Relaxed point defects in SrPr2O4 (Pnma)

Each is one defect in a periodic cell, named by the atoms that it adds and removes. Nearby atoms may have rearranged, and its site needn't be the most stable one. Unless it was free, the lattice is the bulk crystal's, which may come from another functional.

O in place of one Sr atom (O49Pr24Sr11, charge -1, atomic moments summing to 0.9 μB), loosely relaxed in r2SCAN:
84
Lattice="10.1199 0 0 0 10.9135 0 0 0 12.3515" pbc="T T T"
O 1.635 1.721 0.714
O 4.545 2.872 1.028
O 4.45 6.347 1.082
O 4.498 9.853 1.054
Pr 6.163 4.562 1.278
Pr 6.147 8.153 1.287
Pr 5.84 0.895 1.438
Pr 9.497 2.681 1.473
Pr 9.584 6.345 1.457
Pr 9.512 10.033 1.461
Sr 2.669 8.331 1.885
Sr 2.739 4.398 1.951
O 7.367 2.734 2.342
O 7.359 9.981 2.31
O 7.441 6.347 2.392
O 0.229 4.501 2.595
O 0.172 8.196 2.61
O 9.816 0.889 2.871
O 5.19 4.524 3.547
O 5.236 8.179 3.571
O 5.345 0.905 3.726
O 2.316 6.347 3.858
O 2.297 2.817 4.029
O 2.283 9.898 3.965
Sr 7.765 0.894 4.309
Sr 7.672 4.529 4.342
Sr 7.692 8.179 4.326
Pr 1.074 0.899 4.723
Pr 4.458 6.358 4.729
Pr 4.458 2.719 4.787
Pr 4.445 9.991 4.753
Pr 1.014 4.561 4.906
Pr 1.016 8.156 4.891
O 9.464 2.823 5.135
O 9.442 6.348 5.087
O 9.464 9.897 5.138
O 6.589 6.349 6.143
O 6.585 2.766 6.165
O 6.569 9.961 6.156
O 3.638 0.888 6.348
O 3.611 8.151 6.344
O 3.627 4.572 6.368
O 0.618 0.914 7.098
O 0.617 8.132 7.239
O 0.616 4.581 7.276
Pr 9.022 6.376 7.439
Pr 9.071 2.715 7.459
Pr 9.072 9.991 7.453
Pr 5.701 0.892 7.677
Pr 5.692 4.536 7.722
Pr 5.674 8.188 7.707
Sr 2.418 2.701 8.019
Sr 2.465 6.368 8
Sr 2.4 10.009 8.018
O 7.85 0.895 8.587
O 7.863 4.536 8.615
O 7.836 8.201 8.593
O 4.994 2.7 8.895
O 4.984 6.36 8.91
O 4.998 10.011 8.918
O 10.066 2.673 9.646
O 0.007 10.027 9.604
O 9.912 6.395 9.651
O 2.75 4.531 9.939
O 2.764 8.162 9.933
O 2.79 0.909 9.955
Sr 7.502 2.688 10.546
Sr 7.426 6.379 10.512
Sr 7.45 10.016 10.538
Pr 0.558 4.592 10.734
Pr 0.603 8.172 10.825
Pr 0.656 0.869 10.876
Pr 4.058 2.714 11.072
Pr 3.97 6.347 11.099
Pr 3.997 9.986 11.095
O 5.703 4.562 11.278
O 5.675 8.158 11.297
O 5.665 0.885 11.374
O 8.732 0.912 12.164
O 8.654 4.512 12.229
O 8.625 8.179 12.238
O 1.624 2.96 12.276
O 1.485 6.328 12.313
O 1.48 9.792 12.319

O in place of one Sr atom (O49Pr24Sr11, charge -3, atomic moments summing to 0.9 μB), loosely relaxed in r2SCAN:
84
Lattice="10.1199 0 0 0 10.9135 0 0 0 12.3515" pbc="T T T"
O 1.261 3.034 0.145
O 1.501 6.367 0.06
O 1.263 9.699 0.147
O 4.49 2.963 1.044
O 4.49 9.77 1.044
O 4.453 6.367 1.085
Pr 6.157 4.574 1.294
Pr 6.158 8.161 1.294
Pr 5.647 0.909 1.397
Pr 9.45 2.721 1.503
Pr 9.546 6.368 1.458
Pr 9.45 10.01 1.502
Sr 2.587 4.391 1.821
Sr 2.586 8.344 1.824
O 7.261 2.687 2.315
O 7.263 10.045 2.319
O 7.422 6.367 2.435
O 0.027 4.558 2.734
O 0.028 8.175 2.734
O 9.835 0.909 2.863
O 5.263 4.55 3.597
O 5.261 8.183 3.596
O 5.269 0.91 3.7
O 2.28 6.365 3.847
O 2.26 2.839 3.962
O 2.258 9.895 3.965
Sr 7.714 0.91 4.271
Sr 7.707 4.556 4.352
Sr 7.707 8.175 4.353
Pr 1.059 0.912 4.732
Pr 4.43 2.747 4.747
Pr 4.438 6.366 4.695
Pr 4.43 9.986 4.746
Pr 1.003 4.572 4.922
Pr 1.002 8.158 4.923
O 9.466 2.806 5.18
O 9.452 6.365 5.187
O 9.466 9.927 5.18
O 6.54 2.758 6.112
O 6.577 6.366 6.123
O 6.54 9.976 6.111
O 3.627 0.91 6.308
O 3.606 4.585 6.339
O 3.607 8.149 6.339
O 0.652 0.908 7.095
O 0.649 4.584 7.296
O 0.65 8.149 7.297
Pr 9.128 2.711 7.505
Pr 9.068 6.368 7.525
Pr 9.127 10.019 7.505
Pr 5.702 0.911 7.645
Pr 5.711 4.55 7.671
Pr 5.712 8.183 7.67
Sr 2.418 2.706 8.016
Sr 2.492 6.367 8.019
Sr 2.417 10.028 8.021
O 7.857 0.909 8.548
O 7.86 4.503 8.586
O 7.859 8.23 8.588
O 4.967 2.73 8.819
O 4.967 10.004 8.819
O 4.951 6.367 8.856
O 0.033 2.624 9.679
O 9.871 6.367 9.741
O 0.034 10.109 9.679
O 2.832 0.912 9.756
O 2.781 4.551 9.971
O 2.782 8.181 9.974
Sr 7.6 2.664 10.583
Sr 7.465 6.366 10.559
Sr 7.6 10.072 10.585
Pr 0.609 4.531 10.832
Pr 0.609 8.203 10.833
Pr 4.108 2.745 11.033
Pr 4.109 9.99 11.033
Pr 0.872 0.909 11.127
Pr 4.006 6.364 11.106
O 5.885 0.911 11.297
O 5.729 4.599 11.274
O 5.727 8.132 11.275
O 3.062 0.909 12.047
O 8.851 0.91 12.204
O 8.568 4.562 12.274
O 8.568 8.17 12.274

O in place of one Pr atom (O49Pr23Sr12, charge +1), loosely relaxed in r2SCAN:
84
Lattice="10.1199 0 0 0 10.9135 0 0 0 12.3515" pbc="T T T"
O 8.264 0.911 0.05
O 1.615 3.015 0.143
O 1.615 9.712 0.14
O 4.429 2.728 1.128
O 4.38 6.365 1.064
O 4.427 10.004 1.127
Pr 6.104 0.907 1.316
Pr 9.496 2.7 1.313
Pr 6.064 4.541 1.332
Pr 6.065 8.195 1.332
Pr 9.496 10.032 1.312
Pr 9.512 6.363 1.42
Sr 2.601 0.909 1.754
Sr 2.614 4.531 1.865
Sr 2.615 8.201 1.865
O 7.379 6.367 2.309
O 7.399 2.781 2.378
O 7.399 9.951 2.38
O 0.203 0.91 2.533
O 0.063 4.532 2.647
O 0.061 8.199 2.646
O 5.3 0.911 3.622
O 5.236 4.58 3.584
O 5.233 8.152 3.582
O 2.324 2.745 3.836
O 2.323 9.986 3.834
O 2.292 6.367 3.878
Sr 7.721 0.91 4.275
Sr 7.737 4.536 4.274
Sr 7.738 8.195 4.279
Pr 4.472 2.74 4.713
Pr 4.472 9.994 4.71
Pr 1.04 0.909 4.79
Pr 4.446 6.365 4.784
Pr 1.01 4.538 4.866
Pr 1.006 8.194 4.867
O 9.476 2.714 5.085
O 9.473 10.02 5.084
O 9.523 6.364 5.18
O 6.633 2.738 6.158
O 6.602 6.365 6.221
O 6.632 9.993 6.157
O 3.594 0.908 6.283
O 3.623 4.535 6.353
O 3.625 8.198 6.353
O 0.58 0.908 7.12
O 0.563 4.452 7.268
O 0.565 8.28 7.27
Pr 9.004 2.675 7.368
Pr 9.005 10.052 7.367
Pr 9.059 6.369 7.516
Pr 5.65 0.91 7.659
Pr 5.707 4.531 7.723
Pr 5.711 8.198 7.721
Sr 2.445 2.714 7.95
Sr 2.448 10.017 7.948
Sr 2.415 6.366 8.035
O 7.789 0.906 8.589
O 7.905 4.429 8.674
O 7.903 8.302 8.678
O 4.931 2.703 8.901
O 5.059 6.366 8.933
O 4.931 10.027 8.901
O 0.125 2.088 9.71
O 10.049 6.365 9.659
O 0.12 10.644 9.711
O 2.779 0.908 9.818
O 2.734 4.55 9.885
O 2.734 8.183 9.882
O 0.654 0.909 10.267
Sr 7.337 2.654 10.553
Sr 7.488 6.362 10.557
Sr 7.341 10.071 10.562
Pr 0.624 4.501 10.829
Pr 0.626 8.228 10.828
Pr 3.896 2.76 11.129
Pr 3.986 6.367 11.062
Pr 3.897 9.973 11.129
O 5.495 0.909 11.321
O 5.605 4.513 11.337
O 5.604 8.22 11.337
O 8.652 4.509 12.144
O 8.651 8.222 12.142
O 1.401 6.366 12.26

O in place of one Pr atom (O49Pr23Sr12, charge -1), loosely relaxed in r2SCAN:
84
Lattice="10.1199 0 0 0 10.9135 0 0 0 12.3515" pbc="T T T"
O 8.272 0.915 0.057
O 1.496 6.462 0.091
O 1.661 2.975 0.231
O 1.638 9.723 0.204
O 4.495 2.733 1.1
O 4.462 6.343 1.059
O 4.455 9.987 1.135
Pr 6.12 0.904 1.309
Pr 6.129 4.525 1.313
Pr 6.102 8.184 1.331
Pr 9.505 10.052 1.304
Pr 9.535 2.709 1.375
Pr 9.526 6.381 1.462
Sr 2.595 0.914 1.742
Sr 2.664 4.549 1.866
Sr 2.627 8.175 1.862
O 7.422 2.772 2.409
O 7.381 6.367 2.355
O 7.407 9.97 2.394
O 0.201 0.901 2.558
O 0.091 4.547 2.64
O 0.009 8.241 2.675
O 5.216 8.159 3.543
O 5.291 0.936 3.604
O 5.215 4.551 3.56
O 2.321 2.746 3.811
O 2.286 6.398 3.829
O 2.303 9.99 3.831
Sr 7.715 0.94 4.323
Sr 7.715 4.559 4.321
Sr 7.734 8.225 4.293
Pr 4.443 2.735 4.745
Pr 4.47 10.005 4.674
Pr 1.049 0.934 4.825
Pr 4.451 6.368 4.759
Pr 1 8.199 4.85
Pr 1.022 4.555 4.864
O 9.486 2.761 5.08
O 9.478 6.393 5.13
O 9.479 10.036 5.143
O 6.533 6.391 6.138
O 6.556 10.002 6.102
O 6.548 2.73 6.163
O 3.556 0.86 6.255
O 3.55 4.579 6.29
O 3.631 8.188 6.322
O 0.555 0.975 7.116
O 0.569 4.601 7.184
O 0.61 8.229 7.236
Pr 9.002 2.774 7.469
Pr 9.058 6.39 7.496
Pr 9.132 10.087 7.457
Pr 5.652 0.891 7.65
Pr 5.585 4.505 7.748
Pr 5.728 8.183 7.679
Sr 2.496 9.906 7.919
Sr 2.393 6.329 8.036
Sr 2.228 2.654 8.099
O 7.749 4.62 8.53
O 7.79 0.864 8.606
O 7.89 8.315 8.667
O 4.72 2.629 8.82
O 5.01 6.384 8.907
O 4.902 10.005 8.885
O 9.884 2.904 9.588
O 0.531 10.23 9.552
O 10.008 6.359 9.712
O 2.492 0.72 9.869
O 2.756 4.556 9.923
O 2.764 8.095 9.934
O 1.013 0.595 10.094
Sr 7.504 6.321 10.521
Sr 7.305 10.028 10.542
Sr 7.647 2.613 10.574
Pr 0.638 4.459 10.893
Pr 0.656 8.188 10.893
Pr 3.984 2.759 11.121
Pr 3.998 6.347 11.068
Pr 3.892 9.919 11.154
O 5.454 0.858 11.307
O 5.637 4.47 11.291
O 5.615 8.212 11.34
O 8.602 4.545 12.245
O 8.628 8.227 12.171

O in place of one Pr atom (O49Pr23Sr12, charge -3), loosely relaxed in r2SCAN:
84
Lattice="10.1199 0 0 0 10.9135 0 0 0 12.3515" pbc="T T T"
O 1.497 6.351 0.031
O 4.447 2.821 1
O 4.451 6.364 1.038
O 4.47 9.915 1.024
Pr 9.503 2.732 1.306
Pr 6.101 4.545 1.26
Pr 6.129 8.176 1.271
Pr 9.499 10.012 1.271
Pr 6.024 0.916 1.393
Pr 9.531 6.365 1.461
Sr 2.642 4.543 1.795
Sr 2.652 8.193 1.79
Sr 2.487 0.908 2.227
O 7.369 2.725 2.276
O 7.381 6.351 2.322
O 7.385 10.026 2.299
O 0.038 0.9 2.506
O 0.143 4.51 2.545
O 0.117 8.238 2.546
O 4.802 0.931 3.364
O 5.238 4.554 3.532
O 5.257 8.159 3.528
O 2.435 2.97 3.668
O 2.282 6.367 3.737
O 2.434 9.756 3.654
Sr 8.585 0.898 4.314
Sr 7.635 4.613 4.306
Sr 7.673 8.182 4.318
Pr 4.432 2.731 4.721
Pr 4.392 6.366 4.662
Pr 4.46 10.01 4.68
Pr 0.999 4.457 4.81
Pr 1.019 8.272 4.805
O 9.488 6.389 5.042
O 9.283 3.071 5.121
O 9.342 9.685 5.201
O 6.54 6.368 6.065
O 6.499 9.959 6.117
O 6.536 2.829 6.211
O 3.554 4.536 6.287
O 3.617 8.175 6.259
O 3.779 0.894 6.356
O 0.4 1.262 6.731
O 0.613 4.594 7.225
O 0.71 8.175 7.263
Pr 8.9 2.899 7.415
Pr 9.099 6.411 7.389
Pr 9.138 10.002 7.503
Pr 5.753 0.895 7.631
Pr 5.739 8.168 7.596
Pr 5.609 4.543 7.693
Sr 2.387 2.581 7.866
Sr 2.648 9.818 7.927
O 0.887 0.557 7.952
Sr 2.401 6.288 7.96
O 7.897 0.934 8.546
O 7.855 8.186 8.5
O 7.766 4.681 8.56
O 4.866 6.408 8.802
O 5.003 2.693 8.892
O 5.074 9.978 8.904
O 9.913 2.773 9.628
O 9.987 6.368 9.638
O 9.764 9.906 9.849
O 2.771 4.547 9.903
O 2.771 8.2 9.94
O 2.818 0.892 10.001
Sr 7.438 2.706 10.503
Sr 7.506 6.362 10.495
Sr 7.394 9.989 10.489
Pr 0.587 0.893 10.666
Pr 0.621 4.538 10.793
Pr 0.638 8.152 10.84
Pr 3.968 2.716 11.048
Pr 4.026 6.374 11.023
Pr 3.984 10.018 11.087
O 5.679 4.587 11.251
O 5.68 8.139 11.283
O 5.665 0.914 11.374
O 8.668 0.95 12.101
O 8.613 4.568 12.171
O 8.588 8.117 12.23
O 1.477 2.768 12.301
O 1.518 9.946 12.344

O in place of one Pr atom (O49Pr23Sr12, charge -5), loosely relaxed in r2SCAN:
84
Lattice="10.1199 0 0 0 10.9135 0 0 0 12.3515" pbc="T T T"
O 1.497 6.36 0.028
O 4.547 2.856 0.935
O 4.479 6.357 1.003
O 4.523 9.829 1.014
Pr 6.187 4.532 1.205
Pr 6.19 8.139 1.231
Pr 5.892 0.906 1.348
Pr 9.576 2.702 1.274
Pr 9.514 10.055 1.264
Pr 9.563 6.378 1.462
Sr 2.658 4.423 1.731
Sr 2.631 8.328 1.781
O 7.369 2.691 2.131
O 7.373 9.999 2.232
O 7.415 6.347 2.331
O 0.094 4.508 2.549
O 9.809 0.912 2.639
O 0.088 8.277 2.606
O 2.335 2.913 3.536
O 5.205 4.492 3.479
O 5.36 8.128 3.53
O 5.337 0.943 3.618
O 2.28 6.353 3.751
O 2.419 9.71 3.806
Sr 7.826 1.092 4.188
Sr 7.607 4.719 4.299
Sr 7.786 8.328 4.271
Sr 1.218 0.833 4.442
Pr 4.414 6.331 4.612
Pr 4.527 9.974 4.613
Pr 4.296 2.715 4.677
Pr 0.959 4.363 4.83
Pr 1.044 8.135 4.87
O 9.421 6.458 5.045
O 9.056 3.042 5.064
O 9.567 9.991 5.208
O 1.308 2.486 6.1
O 6.313 2.698 6.051
O 6.548 6.325 6.068
O 6.599 9.9 6.055
O 3.614 8.114 6.244
O 3.749 0.695 6.288
O 3.68 4.608 6.262
O 0.633 4.793 7.303
O 0.696 8.158 7.275
Pr 9.434 2.659 7.371
Pr 9.043 6.331 7.411
Pr 5.805 0.871 7.541
Pr 9.147 9.949 7.528
Pr 5.733 4.485 7.595
Pr 5.698 8.142 7.59
Sr 2.486 6.307 7.907
Sr 2.585 9.93 7.887
O 0.7 0.626 8.009
Sr 2.608 2.587 7.957
O 7.876 4.481 8.432
O 7.903 0.907 8.494
O 7.797 8.148 8.507
O 4.992 6.332 8.809
O 5.023 9.976 8.845
O 5.087 2.649 8.875
O 9.879 2.794 9.712
O 9.834 6.369 9.703
O 2.802 4.558 9.878
O 2.78 8.148 9.877
O 9.67 9.821 9.89
O 2.855 0.863 10.003
Sr 7.462 2.693 10.38
Pr 0.576 0.835 10.514
Sr 7.492 6.349 10.473
Sr 7.359 9.969 10.49
Pr 0.642 4.562 10.771
Pr 0.647 8.113 10.82
Pr 4.056 6.343 11.007
Pr 3.978 2.704 11.052
Pr 3.964 9.979 11.076
O 5.717 4.57 11.213
O 5.683 8.123 11.233
O 5.634 0.862 11.333
O 8.736 0.914 12.048
O 1.52 2.885 12.223
O 8.616 4.599 12.197
O 8.542 8.11 12.266
O 1.523 9.822 12.263

O in place of one Pr atom (O49Pr23Sr12, charge -2, atomic moments summing to 0.9 μB), loosely relaxed in r2SCAN:
84
Lattice="10.1199 0 0 0 10.9135 0 0 0 12.3515" pbc="T T T"
O 1.482 9.955 0.006
O 4.433 2.796 1.017
O 4.455 9.919 1.037
O 4.436 6.365 1.057
Pr 6.073 4.537 1.291
Pr 6.099 8.176 1.297
Pr 9.489 9.998 1.347
Pr 5.99 0.909 1.394
Pr 9.486 2.736 1.35
Pr 9.522 6.366 1.406
Sr 2.628 4.54 1.81
Sr 2.631 8.182 1.799
Sr 2.472 0.906 2.286
O 7.35 2.708 2.3
O 7.379 6.35 2.286
O 7.364 10.031 2.322
O 0.01 0.908 2.545
O 0.131 4.539 2.541
O 0.117 8.199 2.548
O 4.833 0.919 3.414
O 5.211 4.551 3.553
O 5.264 8.155 3.572
O 2.42 2.973 3.678
O 2.448 9.743 3.668
O 2.272 6.364 3.767
Sr 8.42 0.923 4.281
Sr 7.615 4.632 4.311
Sr 7.681 8.169 4.311
Pr 4.377 6.361 4.684
Pr 4.449 10.007 4.722
Pr 4.416 2.72 4.752
Pr 0.976 4.455 4.801
Pr 1 8.274 4.809
O 9.234 3.09 5.125
O 9.468 6.394 5.052
O 9.335 9.725 5.163
O 6.549 6.351 6.098
O 6.521 2.816 6.215
O 6.574 9.937 6.179
O 3.577 4.539 6.34
O 3.613 8.172 6.323
O 3.767 0.878 6.387
O 0.524 1.314 6.4
O 0.625 4.592 7.212
O 0.669 8.178 7.244
Pr 8.91 2.9 7.422
Pr 9.11 6.39 7.394
Pr 9.005 9.925 7.447
O 0.866 0.649 7.528
Pr 5.714 8.158 7.638
Pr 5.731 0.896 7.658
Pr 5.629 4.556 7.688
Sr 2.417 2.714 7.956
Sr 2.412 6.327 7.967
Sr 2.602 9.858 7.981
O 7.931 0.947 8.477
O 7.855 8.164 8.549
O 7.813 4.608 8.58
O 5.055 2.709 8.93
O 4.916 6.387 8.858
O 5.065 9.973 8.914
O 0.007 2.69 9.505
O 9.997 6.361 9.633
O 9.922 10.007 9.691
O 2.801 0.879 9.944
O 2.779 4.525 9.9
O 2.776 8.194 9.935
Sr 7.435 2.699 10.514
Sr 7.486 6.359 10.501
Sr 7.459 10 10.509
Pr 0.649 0.898 10.821
Pr 0.616 4.521 10.77
Pr 0.616 8.183 10.795
Pr 4.003 6.357 11.047
Pr 3.984 2.71 11.061
Pr 4.014 10.006 11.084
O 5.669 4.563 11.29
O 5.672 8.146 11.304
O 5.672 0.906 11.362
O 8.67 0.932 12.105
O 8.63 4.53 12.132
O 8.613 8.171 12.167
O 1.463 2.765 12.335
O 1.496 6.348 12.339

O in place of one Pr atom (O49Pr23Sr12, charge -4, atomic moments summing to 0.9 μB), loosely relaxed in r2SCAN:
84
Lattice="10.1199 0 0 0 10.9135 0 0 0 12.3515" pbc="T T T"
O 4.533 2.844 0.96
O 4.469 6.36 1.01
O 4.521 9.833 0.997
Pr 6.173 4.538 1.209
Pr 6.177 8.144 1.222
Pr 9.556 2.71 1.31
Pr 9.526 10.046 1.302
Pr 5.893 0.896 1.352
Pr 9.578 6.37 1.428
Sr 2.664 4.391 1.797
Sr 2.638 8.329 1.757
O 7.36 2.697 2.14
O 7.373 9.985 2.227
O 7.432 6.353 2.301
O 0.164 4.518 2.531
O 0.115 8.244 2.587
O 9.826 0.92 2.653
O 5.205 4.512 3.483
O 5.352 8.109 3.533
O 5.374 0.913 3.632
O 2.347 2.889 3.675
O 2.267 6.296 3.805
O 2.44 9.678 3.803
Sr 7.85 1.064 4.193
Sr 7.771 8.287 4.248
Sr 7.603 4.725 4.291
Sr 1.24 0.782 4.434
Pr 4.406 6.332 4.64
Pr 4.538 9.955 4.635
Pr 4.385 2.706 4.685
Pr 0.952 4.358 4.857
Pr 1.04 8.109 4.851
O 9.086 3.068 5.025
O 9.421 6.423 5.035
O 9.544 9.957 5.144
O 6.401 2.705 6.097
O 6.541 6.324 6.079
O 6.638 9.894 6.096
O 1.145 2.29 6.25
O 3.754 0.716 6.264
O 3.654 4.544 6.294
O 3.618 8.114 6.272
O 0.662 8.158 7.239
O 0.637 4.768 7.266
Pr 9.237 2.692 7.383
Pr 9.053 6.339 7.407
Pr 9.061 9.937 7.431
Pr 5.756 0.88 7.584
Pr 5.72 4.5 7.617
Pr 5.69 8.143 7.617
O 0.682 0.712 7.757
Sr 2.464 6.333 7.926
Sr 2.54 9.943 7.893
Sr 2.568 2.702 8.011
O 7.882 0.9 8.49
O 7.865 4.5 8.471
O 7.812 8.164 8.527
O 4.981 6.333 8.824
O 5.004 9.976 8.843
O 5.071 2.672 8.889
O 9.924 2.779 9.67
O 9.862 6.373 9.678
O 9.838 9.934 9.714
O 2.791 4.558 9.895
O 2.779 8.158 9.868
O 2.848 0.882 9.955
Sr 7.465 2.699 10.418
Sr 7.485 6.352 10.465
Sr 7.445 9.987 10.481
Pr 0.628 0.893 10.642
Pr 0.629 4.572 10.78
Pr 0.63 8.157 10.78
Pr 4.027 6.352 11.019
Pr 3.988 9.986 11.048
Pr 3.992 2.709 11.064
O 5.702 4.565 11.226
O 5.691 8.135 11.226
O 5.657 0.869 11.321
O 8.755 0.897 12.054
O 1.49 2.842 12.219
O 8.616 4.587 12.183
O 8.591 8.155 12.2
O 1.508 6.379 12.342
O 1.49 9.86 12.253

Sr in place of one O atom (O47Pr24Sr13, charge +2), loosely relaxed in r2SCAN:
84
Lattice="10.1199 0 0 0 10.9135 0 0 0 12.3515" pbc="T T T"
O 1.497 2.76 0.071
O 1.498 6.364 0.059
O 1.5 9.971 0.072
O 4.381 6.365 1.119
O 4.339 2.759 1.265
O 4.341 9.973 1.265
Pr 5.98 0.911 1.372
Pr 9.445 2.735 1.371
Pr 6.068 4.572 1.382
Pr 9.466 6.366 1.448
Pr 6.069 8.158 1.382
Pr 9.446 9.996 1.373
Sr 2.482 0.908 1.842
Sr 2.582 4.597 1.883
Sr 2.585 8.132 1.884
O 7.334 2.707 2.314
O 7.334 10.025 2.314
O 7.345 6.365 2.37
O 0.022 0.909 2.624
O 0.118 4.524 2.582
O 0.122 8.207 2.581
O 5.23 4.567 3.625
O 5.227 8.166 3.624
O 5.325 0.909 3.679
O 2.296 6.366 3.801
O 2.282 2.708 3.853
O 2.283 10.025 3.853
Sr 7.829 0.909 4.148
Sr 7.668 4.554 4.364
Sr 7.667 8.176 4.363
Pr 4.412 2.744 4.707
Pr 4.412 9.987 4.708
Pr 0.965 4.563 4.799
Pr 4.417 6.366 4.781
Pr 0.965 8.17 4.798
Pr 0.992 0.909 4.865
O 9.498 2.737 5.107
O 9.438 6.366 5.051
O 9.496 9.995 5.107
O 6.674 2.832 6.064
O 6.672 9.898 6.064
O 6.581 6.366 6.162
O 3.568 4.555 6.35
O 3.569 8.178 6.35
O 3.773 0.911 6.44
O 0.565 4.622 7.136
O 0.563 8.11 7.135
O 0.665 0.909 7.187
Pr 6.138 0.909 7.229
Pr 8.999 6.364 7.445
Pr 9.094 2.77 7.454
Pr 9.093 9.963 7.454
Pr 5.678 4.553 7.698
Pr 5.677 8.178 7.698
Sr 2.197 3.066 7.921
Sr 2.195 9.663 7.922
Sr 2.379 6.364 8.031
O 7.959 0.91 8.629
O 7.838 4.523 8.614
O 7.839 8.208 8.61
Sr 3.931 0.907 8.948
O 5.259 2.681 8.943
O 5.056 6.365 8.949
O 5.263 10.05 8.943
O 0.163 2.777 9.499
O 0.162 9.953 9.499
O 10.041 6.366 9.615
O 2.751 4.567 9.923
O 2.752 8.163 9.922
Sr 7.271 2.744 10.475
Sr 7.45 6.365 10.52
Sr 7.273 9.986 10.475
Pr 0.442 0.908 10.738
Pr 0.571 4.572 10.863
Pr 0.572 8.158 10.866
Pr 3.989 6.366 11.087
O 5.276 0.909 11.397
Pr 3.841 2.879 11.371
O 5.594 4.529 11.421
O 5.594 8.202 11.422
Pr 3.841 9.852 11.372
O 8.566 0.907 12.148
O 8.609 4.566 12.203
O 8.608 8.166 12.204

Sr in place of one O atom (O47Pr24Sr13, charge +4), loosely relaxed in r2SCAN:
84
Lattice="10.1199 0 0 0 10.9135 0 0 0 12.3515" pbc="T T T"
O 8.702 0.909 0.058
O 1.547 2.701 0.1
O 1.429 6.367 0.101
O 1.547 10.031 0.1
Pr 9.407 2.992 0.947
Pr 9.406 9.736 0.936
O 4.539 2.747 1.118
O 4.464 6.366 1.066
O 4.538 9.986 1.118
Pr 6.081 4.608 1.286
Pr 6.079 8.124 1.286
Pr 6.255 0.909 1.366
Pr 9.557 6.366 1.649
Sr 2.887 0.91 1.848
Sr 2.594 4.527 1.758
Sr 2.593 8.205 1.757
O 7.387 6.366 2.426
O 7.708 2.524 2.491
O 7.709 10.203 2.487
O 0.115 4.37 2.602
O 0.115 8.365 2.599
Sr 9.623 0.892 3.197
O 5.15 0.91 3.522
O 5.259 4.514 3.519
O 5.257 8.22 3.519
O 2.257 6.367 3.714
O 2.165 2.502 3.798
O 2.16 10.234 3.797
Sr 7.717 4.489 4.291
Sr 7.715 8.242 4.292
Pr 4.444 6.366 4.612
Pr 4.381 2.77 4.661
Pr 4.379 9.964 4.661
Sr 7.299 0.913 4.79
Pr 1.048 4.512 4.837
Pr 1.048 8.221 4.838
O 9.554 6.366 5.019
O 9.565 2.458 5.161
O 9.564 10.267 5.163
Pr 1.382 0.91 5.44
O 6.564 6.367 6.038
O 6.385 2.719 6.07
O 6.383 10.016 6.068
O 3.491 4.538 6.168
O 3.49 8.197 6.168
O 3.547 0.912 6.373
O 0.607 4.486 7.188
O 0.608 8.245 7.191
Pr 9.033 6.366 7.379
Pr 9.105 2.735 7.564
Pr 5.672 4.566 7.571
Pr 5.672 8.168 7.571
Pr 9.106 9.998 7.565
O 0.711 0.909 7.655
Pr 5.565 0.911 7.78
Sr 2.4 6.367 7.904
Sr 2.526 2.829 8.092
Sr 2.527 9.906 8.09
O 7.775 0.91 8.476
O 7.804 4.562 8.472
O 7.804 8.171 8.472
O 4.833 6.367 8.742
O 5.018 2.8 8.925
O 5.02 9.934 8.925
O 10.016 6.365 9.562
O 9.785 2.776 9.89
O 9.784 9.957 9.894
O 2.85 0.91 9.972
O 2.751 4.52 9.953
O 2.753 8.215 9.951
Sr 7.313 2.768 10.382
Sr 7.311 9.967 10.38
Sr 7.48 6.366 10.482
Pr 0.679 0.91 10.737
Pr 0.651 4.628 10.773
Pr 0.653 8.104 10.77
Pr 4.048 6.367 10.978
Pr 4.029 2.721 11.123
Pr 4.028 10.012 11.123
O 5.653 4.579 11.313
O 5.652 8.154 11.313
O 5.716 0.91 11.352
O 8.534 4.719 12.235
O 8.533 8.007 12.231

Sr in place of one O atom (O47Pr24Sr13, charge -2, atomic moments summing to 1 μB), loosely relaxed in r2SCAN:
84
Lattice="10.1199 0 0 0 10.9135 0 0 0 12.3515" pbc="T T T"
O 1.55 6.361 0.009
O 1.587 2.794 0.063
Pr 9.113 10.02 0.6
O 4.461 6.352 1.032
O 4.496 2.764 1.051
O 4.478 10.025 1.137
Pr 6.219 0.903 1.268
Pr 6.12 4.56 1.293
Pr 6.149 8.214 1.274
Pr 9.508 2.695 1.528
Pr 9.497 6.36 1.475
Sr 2.638 8.186 1.75
Sr 2.774 0.978 1.815
Sr 2.646 4.574 1.832
O 0.282 8.265 2.241
O 7.392 6.362 2.445
O 7.388 2.842 2.464
O 7.573 9.842 2.481
O 0.108 4.538 2.728
Sr 9.954 10.203 3.252
O 5.236 0.953 3.516
O 5.176 4.584 3.513
O 5.2 8.194 3.529
O 2.34 2.736 3.647
O 2.319 6.419 3.654
O 2.208 10.114 3.834
Sr 7.756 4.582 4.317
Sr 7.572 8.147 4.439
Sr 7.575 1.042 4.473
Pr 4.407 10.032 4.617
Pr 4.423 2.788 4.681
Pr 4.397 6.379 4.679
Pr 1.12 4.596 4.954
O 9.488 6.478 5.124
Pr 1.167 8.04 5.093
Pr 1.235 1.196 5.179
O 9.484 2.711 5.189
O 9.4 9.982 5.417
O 6.405 10.028 6.047
O 6.511 2.752 6.052
O 6.52 6.403 6.064
O 3.532 8.269 6.244
O 3.557 0.9 6.258
O 3.623 4.583 6.254
O 0.594 4.586 7.326
O 0.667 0.859 7.469
Pr 9.108 2.776 7.541
Pr 9.091 6.377 7.492
O 0.662 8.27 7.464
Pr 5.642 0.946 7.61
Pr 5.677 4.567 7.621
Pr 5.639 8.202 7.612
Pr 9.116 10.03 7.694
Sr 2.425 2.79 8.049
Sr 2.429 6.349 7.995
Sr 2.533 10.026 7.997
O 7.771 0.969 8.513
O 7.821 4.566 8.514
O 7.772 8.174 8.522
O 4.912 2.76 8.8
O 4.936 6.373 8.799
O 4.983 10.032 8.848
O 9.993 2.734 9.732
O 9.943 6.332 9.689
O 2.769 0.922 9.929
O 2.741 4.563 9.934
O 2.778 8.187 9.856
O 9.62 10.035 10.171
Sr 7.133 10.039 10.363
Sr 7.482 2.762 10.53
Sr 7.458 6.371 10.502
Pr 0.678 8.133 10.796
Pr 0.71 0.969 10.938
Pr 0.618 4.558 10.898
Pr 4.006 6.37 11.038
Pr 4.025 2.757 11.055
Pr 3.949 10.002 11.12
O 5.589 0.974 11.287
O 5.683 4.567 11.272
O 5.585 8.157 11.265
O 8.453 1.209 12.161
O 8.527 7.849 12.157
O 1.757 9.889 12.163
O 8.637 4.503 12.262
